Relaxed structures from a DFT study of Si on Al's site next to a vacancy of O in Al2O3 (R-3c)

They can include metastable forms and reference structures, such as a clean host or a free molecule. Learned potentials proposed many of the starting structures, and made any amorphous part.

A periodic cell (Al75O113Si, charge -1), relaxed in DD-r2SCAN (32.2% exact exchange):
189
Lattice="4.7188 10.8976 -4.2966 7.0782 -9.5354 -4.2966 -11.797 -1.3622 -4.2966" pbc="T T T"
O -0.716 -1.472 -11.815
O 1.626 0.108 -11.821
O -0.918 1.372 -11.818
Al -0.008 0.004 -10.98
Al 0.013 -2.723 -10.506
Al -2.37 1.362 -10.506
Al 2.353 1.354 -10.509
O -1.643 -5.339 -9.677
O -3.791 -4.082 -9.666
O 0.935 -4.09 -9.675
O -1.623 -2.839 -9.663
O 3.097 -2.788 -9.698
O -3.991 -1.257 -9.653
O 5.45 -1.256 -9.665
O 0.724 -1.246 -9.672
O -1.444 0 -9.658
O 3.273 0.005 -9.674
O 0.714 1.249 -9.669
O 5.427 1.239 -9.651
O -1.641 2.833 -9.674
O -3.805 4.089 -9.669
O 0.893 4.083 -9.666
O -1.642 5.337 -9.683
O -3.995 1.247 -9.649
O 3.042 2.812 -9.642
Al -4.708 -5.442 -8.829
Al -0.031 -5.43 -8.847
Al -2.354 -1.366 -8.825
Al 2.359 -1.319 -8.834
Al 7.099 -1.336 -8.847
Al -4.716 2.723 -8.835
Al -0.01 2.717 -8.831
Al 4.659 2.656 -8.756
Al -2.361 6.813 -8.849
Al -4.727 -8.17 -8.362
Al -2.345 -4.093 -8.352
Al 2.484 -3.967 -8.398
Al -0.009 -0.005 -8.351
Al 4.737 -0.007 -8.363
Al 9.441 0.019 -8.359
Al -2.361 4.087 -8.367
Al -4.716 8.179 -8.36
Al -4.722 -0.003 -8.343
Al 2.347 4.077 -8.338
O 4.192 -4.077 -7.604
O -3.075 5.579 -7.551
O -0.934 -9.544 -7.523
O -3.098 -8.287 -7.521
O -5.444 -6.698 -7.525
O -0.763 -6.726 -7.519
O -3.272 -5.448 -7.519
O -5.438 -4.195 -7.523
O -0.663 -4.241 -7.549
O -3.07 -2.628 -7.515
O 1.653 -2.559 -7.535
O 6.406 -2.588 -7.517
O -5.632 -1.371 -7.518
O -0.906 -1.382 -7.517
O 3.814 -1.336 -7.518
O 8.549 -1.349 -7.518
O -3.082 -0.121 -7.515
O 1.628 -0.09 -7.518
O 6.368 -0.11 -7.512
O 3.979 1.44 -7.494
O -5.445 1.477 -7.506
O -0.733 1.468 -7.515
O 8.736 1.46 -7.47
O -3.268 2.712 -7.539
O 1.426 2.718 -7.509
O -5.441 3.977 -7.532
O -0.729 3.974 -7.522
O 8.697 3.997 -7.532
O -7.792 5.559 -7.517
O 1.633 5.56 -7.52
O -5.626 6.813 -7.528
O -0.906 6.806 -7.538
O -3.076 8.073 -7.533
O 6.142 2.686 -7.442
O 3.915 3.942 -7.414
Si 2.248 -5.882 -7.099
Al -7.091 -6.818 -6.699
Al -2.383 -6.822 -6.671
Al 0.023 -2.775 -6.691
Al -4.715 -2.725 -6.68
Al 4.767 -2.669 -6.685
Al 9.445 -2.719 -6.688
Al -7.08 1.348 -6.668
Al -2.367 1.353 -6.676
Al 2.347 1.363 -6.668
Al 7.085 1.359 -6.668
Al -4.707 5.446 -6.711
Al 4.727 5.424 -6.699
Al 0.006 5.453 -6.692
Al -2.332 9.551 -6.691
Al 2.347 -9.378 -6.209
Al -4.727 -5.45 -6.21
Al 4.759 -5.407 -6.246
Al -7.081 -1.368 -6.211
Al -2.352 -1.37 -6.202
Al 2.355 -1.358 -6.21
Al 7.104 -1.353 -6.213
Al -9.438 2.719 -6.211
Al -4.705 2.738 -6.216
Al -0.007 2.724 -6.205
Al 4.72 2.716 -6.172
Al -2.34 6.832 -6.235
Al 2.372 6.817 -6.21
Al 7.072 6.8 -6.219
Al 0.027 -5.651 -6.12
O 3.035 -5.458 -5.521
O -3.913 4.23 -5.491
O 5.619 -6.79 -5.389
O -1.659 -5.583 -5.364
O 7.803 -5.556 -5.372
O -8.72 -3.977 -5.388
O -3.995 -3.982 -5.375
O 0.73 -4.008 -5.402
O 5.462 -3.962 -5.369
O -6.167 -2.734 -5.39
O -1.441 -2.746 -5.381
O 3.282 -2.712 -5.38
O -8.723 -1.473 -5.377
O -3.994 -1.475 -5.373
O 0.717 -1.48 -5.368
O 5.456 -1.463 -5.372
O -6.37 0.105 -5.407
O -1.645 0.11 -5.376
O 3.07 0.104 -5.36
O -8.518 1.37 -5.372
O -3.808 1.37 -5.374
O 0.899 1.361 -5.362
O -1.641 2.619 -5.362
O 0.73 4.198 -5.375
O 5.441 4.199 -5.356
O -1.407 5.468 -5.41
O 3.273 5.458 -5.354
O 0.74 6.712 -5.375
O 5.441 6.702 -5.377
O 3.087 8.289 -5.374
O 0.916 9.561 -5.376
O 3.098 -8.1 -5.253
O 5.629 1.351 -5.338
O 3.074 2.596 -5.343
O -6.322 2.656 -5.324
O 0.749 -6.854 -5.074
Al -2.33 4.131 -4.583
Al 4.701 -8.158 -4.526
Al -2.358 -4.101 -4.539
Al 2.345 -4.065 -4.534
Al -9.434 0.007 -4.535
Al -4.752 -0.006 -4.511
Al -0.026 0 -4.532
Al 4.713 -0.003 -4.528
Al 2.363 4.086 -4.535
Al 4.718 8.174 -4.539
Al 2.298 -6.887 -4.145
Al -4.711 -2.728 -4.061
Al -0.013 -2.725 -4.068
Al 4.722 -2.725 -4.067
Al 2.351 1.358 -4.052
Al 4.719 5.448 -4.066
Al 0.015 5.467 -4.066
Al -7.054 1.36 -4.018
Al -2.421 1.397 -4.044
O -5.482 1.129 -3.266
O -3.194 2.958 -3.264
O 1.658 -5.335 -3.226
O -0.907 -4.102 -3.231
O 3.805 -4.088 -3.247
O -3.07 -2.838 -3.229
O 1.628 -2.83 -3.234
O -5.44 -1.305 -3.234
O -0.738 -1.251 -3.224
O 3.99 -1.256 -3.229
O -3.269 0.021 -3.218
O 1.426 0.004 -3.219
O 3.985 1.244 -3.221
O -0.758 1.266 -3.221
O 1.636 2.833 -3.217
O -0.89 4.073 -3.241
O 3.813 4.084 -3.212
O 1.643 5.339 -3.223
Al 2.35 -1.362 -2.389
Al -2.391 -1.344 -2.38
Al 0.001 2.719 -2.389
Al -0.015 -0.001 -1.909
O 0.91 -1.362 -1.08
O -1.629 -0.102 -1.06
O 0.717 1.477 -1.079

A periodic cell (Al75O113Si, charge -2, net moment 1 μB), relaxed in DD-r2SCAN (32.2% exact exchange):
189
Lattice="4.7188 10.8976 -4.2966 7.0782 -9.5354 -4.2966 -11.797 -1.3622 -4.2966" pbc="T T T"
O -0.717 -1.474 -11.815
O 1.621 0.1 -11.819
O -0.923 1.366 -11.814
Al -0.012 0.001 -10.979
Al 0.011 -2.731 -10.498
Al 2.351 1.349 -10.508
Al -2.375 1.362 -10.51
O -1.642 -5.329 -9.664
O -3.805 -4.084 -9.666
O 0.928 -4.09 -9.665
O -1.636 -2.828 -9.671
O 3.096 -2.792 -9.694
O -3.997 -1.254 -9.654
O 5.447 -1.262 -9.661
O 0.72 -1.249 -9.669
O -1.448 0 -9.661
O 3.268 -0.001 -9.67
O -3.999 1.249 -9.65
O 0.712 1.244 -9.673
O -1.647 2.831 -9.679
O -3.811 4.089 -9.668
O 0.882 4.08 -9.67
O -1.65 5.337 -9.686
O 5.422 1.231 -9.645
O 3.032 2.81 -9.638
Al -4.729 -5.454 -8.838
Al -0.032 -5.416 -8.771
Al -2.36 -1.361 -8.823
Al 2.356 -1.33 -8.829
Al 7.096 -1.335 -8.844
Al -4.716 2.724 -8.815
Al -0.016 2.712 -8.837
Al 4.657 2.659 -8.765
Al -2.364 6.811 -8.844
Al -4.734 -8.174 -8.366
Al -2.377 -4.086 -8.353
Al 2.494 -3.991 -8.395
Al -0.008 -0.007 -8.353
Al 4.732 -0.011 -8.362
Al 9.439 0.019 -8.357
Al -2.363 4.086 -8.366
Al -4.717 8.175 -8.356
Al -4.724 0.003 -8.34
Al 2.342 4.081 -8.337
O 4.182 -4.096 -7.601
O -3.076 5.58 -7.554
O -0.948 -9.551 -7.52
O -3.114 -8.299 -7.515
O -5.453 -6.701 -7.524
O -0.825 -6.736 -7.523
O -3.298 -5.446 -7.515
O -5.453 -4.196 -7.526
O -0.75 -4.191 -7.532
O -3.093 -2.615 -7.52
O 1.646 -2.552 -7.531
O 6.404 -2.582 -7.517
O -5.636 -1.371 -7.523
O -0.915 -1.374 -7.516
O 3.815 -1.344 -7.515
O 8.546 -1.348 -7.515
O -3.083 -0.112 -7.513
O 1.631 -0.088 -7.522
O 6.364 -0.106 -7.51
O 3.979 1.442 -7.497
O -5.444 1.478 -7.499
O -0.725 1.464 -7.533
O 8.733 1.458 -7.468
O -3.268 2.714 -7.542
O 1.431 2.715 -7.514
O 6.138 2.695 -7.453
O -5.443 3.977 -7.522
O -0.721 3.977 -7.539
O 8.691 3.997 -7.539
O -7.791 5.562 -7.515
O 1.626 5.563 -7.518
O -5.626 6.809 -7.523
O -0.909 6.799 -7.537
O -3.078 8.069 -7.529
O 3.913 3.948 -7.417
Si 2.035 -5.827 -7.128
Al -7.101 -6.821 -6.702
Al -2.411 -6.829 -6.673
Al 0.01 -2.765 -6.685
Al -4.727 -2.723 -6.681
Al 4.765 -2.694 -6.686
Al 9.449 -2.716 -6.68
Al -7.077 1.352 -6.657
Al -2.357 1.368 -6.671
Al 2.353 1.36 -6.667
Al 7.08 1.367 -6.672
Al -4.705 5.44 -6.701
Al 0.003 5.447 -6.689
Al 4.723 5.427 -6.692
Al -2.331 9.548 -6.692
Al 4.717 -5.459 -6.279
Al 2.347 -9.381 -6.211
Al -4.739 -5.449 -6.216
Al -7.084 -1.366 -6.212
Al -2.363 -1.359 -6.199
Al 2.353 -1.361 -6.212
Al 7.097 -1.351 -6.214
Al -9.428 2.727 -6.2
Al -4.707 2.744 -6.168
Al 0.014 2.725 -6.219
Al 4.723 2.721 -6.177
Al -2.339 6.82 -6.227
Al 2.371 6.816 -6.205
Al 7.067 6.799 -6.223
Al -0.03 -5.593 -6.105
O 2.974 -5.478 -5.536
O -3.887 4.236 -5.501
O 5.639 -6.793 -5.37
O -1.69 -5.574 -5.351
O 7.816 -5.557 -5.36
O -8.72 -3.98 -5.384
O -4.006 -3.981 -5.375
O 5.438 -3.982 -5.373
O -6.175 -2.737 -5.392
O -1.466 -2.724 -5.367
O 3.27 -2.716 -5.378
O -8.722 -1.477 -5.374
O -4.004 -1.473 -5.374
O 0.715 -1.462 -5.369
O 5.45 -1.471 -5.373
O -6.372 0.099 -5.412
O -1.638 0.11 -5.372
O 3.077 0.102 -5.365
O -8.524 1.361 -5.373
O -3.8 1.371 -5.365
O 0.916 1.361 -5.368
O -1.599 2.611 -5.419
O 0.751 4.201 -5.389
O 5.443 4.199 -5.352
O -1.4 5.46 -5.408
O 3.276 5.458 -5.351
O 0.742 6.717 -5.371
O 5.44 6.703 -5.371
O 3.085 8.288 -5.369
O 0.915 9.559 -5.372
O 0.676 -3.951 -5.337
O 5.627 1.353 -5.341
O 3.082 2.597 -5.344
O -6.348 2.653 -5.319
O 3.097 -8.114 -5.249
O 0.731 -6.846 -5.099
Al -2.299 4.084 -4.565
Al 4.701 -8.156 -4.532
Al -2.371 -4.087 -4.53
Al 2.323 -4.07 -4.543
Al -9.438 0.004 -4.533
Al -4.754 -0.003 -4.505
Al -0.013 0.004 -4.532
Al 4.714 -0.006 -4.529
Al 2.368 4.085 -4.528
Al 4.717 8.175 -4.534
Al 2.292 -6.872 -4.186
Al -4.717 -2.733 -4.062
Al -0.018 -2.719 -4.058
Al 4.709 -2.735 -4.073
Al 2.358 1.358 -4.051
Al 4.722 5.448 -4.057
Al 0.032 5.477 -4.064
Al -7.068 1.37 -4.008
Al -2.381 1.389 -4.033
O -5.524 1.064 -3.255
O -2.882 2.902 -3.276
O 1.645 -5.335 -3.227
O -0.92 -4.097 -3.215
O 3.793 -4.094 -3.248
O -3.078 -2.838 -3.224
O 1.627 -2.826 -3.22
O -5.442 -1.333 -3.229
O -0.735 -1.253 -3.215
O 3.99 -1.26 -3.229
O -3.266 0.011 -3.219
O 1.446 -0.005 -3.22
O -0.705 1.245 -3.226
O 3.988 1.243 -3.222
O 1.649 2.835 -3.217
O -0.807 4.121 -3.232
O 3.817 4.084 -3.209
O 1.664 5.349 -3.223
Al 2.354 -1.366 -2.385
Al -2.391 -1.344 -2.378
Al 0.004 2.732 -2.396
Al -0.007 0.002 -1.912
O 0.911 -1.362 -1.074
O -1.627 -0.103 -1.061
O 0.724 1.473 -1.077

A periodic cell (Al75O113Si, charge +1), relaxed in r2SCAN:
189
Lattice="4.7594 10.9914 -4.332 7.1392 -9.6175 -4.332 -11.8986 -1.3739 -4.332" pbc="T T T"
O -0.729 -1.485 -11.912
O 1.651 0.112 -11.913
O -0.922 1.374 -11.911
Al 0 0.001 -11.074
Al -0.001 -2.749 -10.588
Al -2.383 1.373 -10.588
Al 2.38 1.374 -10.587
O -1.652 -5.385 -9.753
O -3.84 -4.125 -9.752
O 0.925 -4.121 -9.747
O -1.652 -2.859 -9.749
O 3.113 -2.86 -9.745
O -4.032 -1.262 -9.747
O 0.732 -1.259 -9.743
O 5.49 -1.267 -9.746
O -1.455 0.009 -9.734
O 3.3 0.001 -9.742
O -4.034 1.262 -9.746
O 0.729 1.266 -9.738
O 5.487 1.262 -9.747
O -1.651 2.854 -9.738
O 3.102 2.859 -9.736
O -3.838 4.12 -9.745
O 0.922 4.123 -9.741
O -1.643 5.373 -9.732
Al -4.761 -5.496 -8.906
Al 0 -5.493 -8.906
Al -2.381 -1.376 -8.908
Al 2.385 -1.377 -8.909
Al 7.141 -1.379 -8.907
Al -4.762 2.747 -8.906
Al -0.002 2.754 -8.918
Al 4.764 2.751 -8.91
Al -2.381 6.864 -8.905
Al -4.761 -8.243 -8.419
Al -2.381 -4.121 -8.425
Al 2.379 -4.119 -8.421
Al -4.759 0 -8.422
Al 0.005 -0.007 -8.426
Al 4.766 -0.001 -8.427
Al 9.517 -0.002 -8.419
Al -2.38 4.112 -8.416
Al 2.385 4.138 -8.43
Al -4.758 8.243 -8.423
O -0.922 -9.617 -7.579
O -3.11 -8.355 -7.579
O -5.49 -6.759 -7.579
O -0.729 -6.758 -7.58
O -3.303 -5.496 -7.583
O 1.46 -5.493 -7.581
O -5.491 -4.233 -7.579
O -0.73 -4.232 -7.583
O 4.031 -4.23 -7.58
O -3.108 -2.636 -7.582
O 1.648 -2.625 -7.581
O 6.4 -2.631 -7.577
O -5.679 -1.376 -7.58
O -0.923 -1.369 -7.579
O 3.828 -1.36 -7.572
O 8.594 -1.381 -7.586
O -3.107 -0.109 -7.581
O 1.637 -0.087 -7.558
O 6.411 -0.111 -7.581
O -5.482 1.486 -7.575
O 4.037 1.487 -7.582
O 8.791 1.484 -7.579
O -3.298 2.745 -7.577
O 1.439 2.743 -7.565
O 6.217 2.75 -7.581
O -5.489 4.009 -7.58
O 4.024 4.006 -7.574
O 8.79 4.011 -7.58
O -7.872 5.603 -7.583
O -3.103 5.6 -7.577
O 1.645 5.598 -7.577
O -5.682 6.87 -7.584
O -0.92 6.857 -7.579
O -3.108 8.13 -7.582
O -0.712 1.5 -7.547
O -0.71 3.956 -7.546
Al 2.409 1.384 -6.761
Al -7.142 -6.869 -6.738
Al -2.379 -6.868 -6.745
Al 2.382 -6.868 -6.742
Al 9.516 -2.752 -6.744
Al -4.757 -2.75 -6.739
Al -0.006 -2.746 -6.743
Al 4.749 -2.741 -6.735
Al -7.125 1.383 -6.726
Al -2.394 1.368 -6.742
Al 7.14 1.374 -6.742
Al -4.759 5.497 -6.742
Al -0.006 5.476 -6.744
Al 4.758 5.497 -6.74
Al -2.379 9.616 -6.742
Al 2.379 -9.619 -6.253
Al -4.759 -5.494 -6.257
Al 0.001 -5.491 -6.257
Al 4.76 -5.49 -6.252
Al -2.383 -1.377 -6.259
Al 2.366 -1.369 -6.255
Al 7.137 -1.372 -6.256
Al -4.758 2.755 -6.255
Al 4.766 2.75 -6.259
Al -2.377 6.868 -6.257
Al 2.377 6.863 -6.256
Al 7.137 6.869 -6.255
Al -7.13 -1.376 -6.246
Si 0.051 2.639 -6.207
Al -9.516 2.747 -6.25
O -1.579 2.655 -5.456
O 0.706 4.137 -5.456
O 3.11 -8.13 -5.418
O 0.921 -6.866 -5.415
O 5.681 -6.87 -5.419
O -1.651 -5.604 -5.414
O 3.109 -5.605 -5.419
O 7.869 -5.609 -5.42
O -8.79 -4.01 -5.416
O -4.03 -4.01 -5.415
O 0.728 -3.998 -5.417
O 5.486 -4.006 -5.414
O -6.217 -2.752 -5.413
O -1.458 -2.742 -5.412
O 3.295 -2.738 -5.414
O -8.793 -1.481 -5.424
O -4.029 -1.483 -5.414
O 0.72 -1.458 -5.416
O 5.48 -1.479 -5.416
O -6.404 0.114 -5.41
O -1.655 0.121 -5.416
O 3.055 0.145 -5.404
O -8.597 1.372 -5.416
O -3.816 1.388 -5.409
O 5.672 1.373 -5.414
O -6.407 2.638 -5.413
O 3.078 2.616 -5.413
O -4.02 4.232 -5.416
O 5.482 4.229 -5.412
O -1.45 5.489 -5.414
O 3.29 5.483 -5.416
O 0.728 6.721 -5.407
O 5.483 6.755 -5.416
O 3.107 8.351 -5.415
O 0.921 9.611 -5.415
Al 4.757 -8.242 -4.572
Al -2.381 -4.117 -4.574
Al 2.377 -4.118 -4.574
Al -9.52 0 -4.571
Al -4.758 -0.002 -4.57
Al -0.022 0.01 -4.564
Al 4.766 -0.002 -4.569
Al -2.375 4.13 -4.572
Al 2.373 4.113 -4.571
Al 4.759 8.242 -4.576
Al 2.38 -6.867 -4.09
Al -4.762 -2.752 -4.088
Al -0.004 -2.745 -4.088
Al 4.757 -2.748 -4.087
Al -7.137 1.374 -4.083
Al -2.389 1.36 -4.077
Al -0.022 5.508 -4.073
Al 4.756 5.493 -4.089
Al 2.441 1.383 -4.038
O 1.649 -5.382 -3.25
O 1.647 -2.852 -3.251
O 4.024 -1.252 -3.257
O 1.451 0.031 -3.28
O -0.73 1.271 -3.264
O 1.642 2.841 -3.266
O -3.097 2.86 -3.266
O -0.92 4.122 -3.253
O 3.831 4.112 -3.251
O 1.639 5.366 -3.266
O -0.926 -4.123 -3.249
O 3.836 -4.119 -3.246
O -3.112 -2.866 -3.244
O -5.488 -1.265 -3.248
O -0.73 -1.254 -3.248
O -3.301 -0.006 -3.246
O -5.483 1.264 -3.25
O 4.056 1.267 -3.238
Al -2.383 -1.382 -2.403
Al 2.378 -1.373 -2.411
Al -0.002 2.75 -2.403
Al -0.009 0.001 -1.914
O 0.922 -1.369 -1.093
O -1.654 -0.11 -1.083
O 0.728 1.485 -1.088

A periodic cell (Al75O113Si, charge -1), relaxed in r2SCAN:
189
Lattice="4.7594 10.9914 -4.332 7.1392 -9.6175 -4.332 -11.8986 -1.3739 -4.332" pbc="T T T"
O -0.722 -1.485 -11.913
O 1.64 0.11 -11.918
O -0.926 1.384 -11.915
Al -0.007 0.004 -11.072
Al 0.013 -2.746 -10.591
Al -2.39 1.374 -10.59
Al 2.374 1.366 -10.593
O -1.657 -5.385 -9.757
O 0.943 -4.125 -9.756
O 3.124 -2.815 -9.776
O 0.731 -1.257 -9.751
O 3.301 0.004 -9.753
O -1.655 2.857 -9.753
O -1.656 5.383 -9.763
O -3.824 -4.117 -9.745
O -1.638 -2.862 -9.743
O -4.026 -1.268 -9.732
O 5.497 -1.267 -9.745
O -1.456 0 -9.737
O -4.029 1.257 -9.729
O 0.72 1.259 -9.749
O 5.474 1.25 -9.731
O 3.069 2.836 -9.722
O -3.838 4.124 -9.749
O 0.901 4.118 -9.746
Al -4.749 -5.49 -8.903
Al -0.031 -5.474 -8.921
Al -2.374 -1.378 -8.9
Al 2.379 -1.332 -8.909
Al 7.161 -1.348 -8.922
Al -4.757 2.746 -8.909
Al -0.01 2.74 -8.906
Al -2.381 6.871 -8.924
Al 4.698 2.677 -8.83
Al 2.504 -4.006 -8.463
Al -4.767 -8.24 -8.428
Al -2.366 -4.128 -8.42
Al -4.763 -0.003 -8.409
Al -0.008 -0.005 -8.417
Al 4.778 -0.008 -8.43
Al 9.522 0.02 -8.425
Al -2.381 4.122 -8.434
Al 2.368 4.112 -8.404
Al -4.757 8.25 -8.426
O 4.227 -4.112 -7.665
O -0.941 -9.626 -7.584
O -3.123 -8.358 -7.583
O -5.49 -6.756 -7.587
O -0.768 -6.784 -7.58
O -3.3 -5.495 -7.581
O -0.67 -4.275 -7.613
O -5.485 -4.231 -7.585
O -3.097 -2.65 -7.577
O 1.667 -2.582 -7.595
O 6.461 -2.61 -7.579
O -5.681 -1.383 -7.58
O -0.914 -1.393 -7.578
O 8.622 -1.361 -7.58
O 3.847 -1.348 -7.579
O -3.108 -0.122 -7.577
O 1.642 -0.092 -7.58
O 6.423 -0.11 -7.574
O -5.492 1.49 -7.568
O -0.739 1.481 -7.578
O 4.013 1.453 -7.557
O -3.296 2.735 -7.602
O 1.438 2.741 -7.57
O -5.488 4.011 -7.594
O -0.735 4.008 -7.584
O 8.772 4.031 -7.594
O -7.86 5.608 -7.579
O -3.101 5.627 -7.614
O 1.647 5.609 -7.582
O -5.675 6.871 -7.59
O -0.914 6.865 -7.599
O -3.102 8.142 -7.594
O 8.811 1.472 -7.53
O 6.196 2.709 -7.503
O 3.948 3.977 -7.474
Si 2.259 -5.936 -7.162
Al -7.152 -6.877 -6.756
Al -4.748 5.492 -6.768
Al 4.767 5.471 -6.756
Al -2.403 -6.88 -6.728
Al 0.022 -2.799 -6.748
Al -4.756 -2.748 -6.737
Al 4.808 -2.692 -6.742
Al 9.527 -2.742 -6.745
Al -7.142 1.359 -6.726
Al -2.387 1.365 -6.734
Al 2.367 1.374 -6.725
Al 7.146 1.371 -6.725
Al 0.006 5.5 -6.75
Al -2.351 9.633 -6.748
Al 2.368 -9.456 -6.258
Al -4.768 -5.497 -6.259
Al 4.798 -5.454 -6.296
Al -7.142 -1.38 -6.26
Al -2.372 -1.382 -6.251
Al 2.376 -1.37 -6.258
Al 7.165 -1.365 -6.262
Al -9.519 2.743 -6.26
Al -0.006 2.747 -6.254
Al -4.746 2.761 -6.265
Al -2.361 6.891 -6.284
Al 2.392 6.876 -6.258
Al 7.132 6.858 -6.268
Al 0.03 -5.702 -6.167
Al 4.761 2.74 -6.221
O 3.061 -5.506 -5.565
O -6.425 0.107 -5.451
O -3.946 4.264 -5.538
O -1.419 5.515 -5.454
O 5.667 -6.849 -5.433
O -1.672 -5.632 -5.408
O 7.87 -5.603 -5.416
O -8.795 -4.011 -5.433
O -4.029 -4.016 -5.419
O 0.736 -4.042 -5.447
O 5.508 -3.997 -5.413
O -6.22 -2.758 -5.434
O -1.453 -2.77 -5.425
O 3.311 -2.735 -5.424
O -8.797 -1.486 -5.421
O -4.028 -1.488 -5.417
O 0.723 -1.493 -5.411
O 5.503 -1.476 -5.416
O -1.66 0.111 -5.42
O 3.097 0.105 -5.405
O -8.591 1.382 -5.416
O -3.841 1.381 -5.418
O 0.908 1.372 -5.406
O 5.677 1.363 -5.382
O -1.654 2.641 -5.407
O 3.101 2.618 -5.387
O -6.377 2.68 -5.367
O 0.737 4.234 -5.419
O 5.488 4.235 -5.401
O 3.301 5.505 -5.398
O 0.746 6.77 -5.419
O 5.488 6.76 -5.421
O 3.114 8.36 -5.418
O 0.924 9.644 -5.421
O 3.125 -8.17 -5.294
O 0.757 -6.916 -5.115
Al 4.742 -8.228 -4.565
Al -2.378 -4.136 -4.579
Al 2.364 -4.1 -4.573
Al -9.514 0.008 -4.574
Al -0.026 0 -4.572
Al 4.753 -0.003 -4.567
Al 2.383 4.122 -4.575
Al -2.35 4.166 -4.623
Al 4.758 8.245 -4.579
Al -4.793 -0.005 -4.55
Al 2.317 -6.947 -4.179
Al -4.752 -2.751 -4.092
Al -0.014 -2.747 -4.099
Al 4.762 -2.749 -4.099
Al -2.441 1.409 -4.076
Al 2.371 1.369 -4.084
Al 0.015 5.514 -4.098
Al 4.76 5.495 -4.098
Al -7.114 1.373 -4.049
O 1.672 -5.381 -3.253
O -0.915 -4.137 -3.257
O 3.837 -4.124 -3.274
O -3.097 -2.862 -3.256
O 1.641 -2.854 -3.261
O -5.488 -1.313 -3.263
O -0.745 -1.261 -3.251
O 4.024 -1.267 -3.255
O -5.528 1.144 -3.292
O -3.215 2.983 -3.291
O -0.896 4.109 -3.268
O -3.298 0.023 -3.244
O 1.439 0.004 -3.245
O -0.764 1.277 -3.247
O 4.019 1.254 -3.247
O 1.65 2.858 -3.244
O 3.846 4.119 -3.238
O 1.658 5.385 -3.25
Al -2.412 -1.355 -2.401
Al 2.37 -1.374 -2.411
Al 0.001 2.743 -2.411
Al -0.015 -0.001 -1.922
O 0.919 -1.374 -1.088
O -1.644 -0.103 -1.069
O 0.724 1.49 -1.087
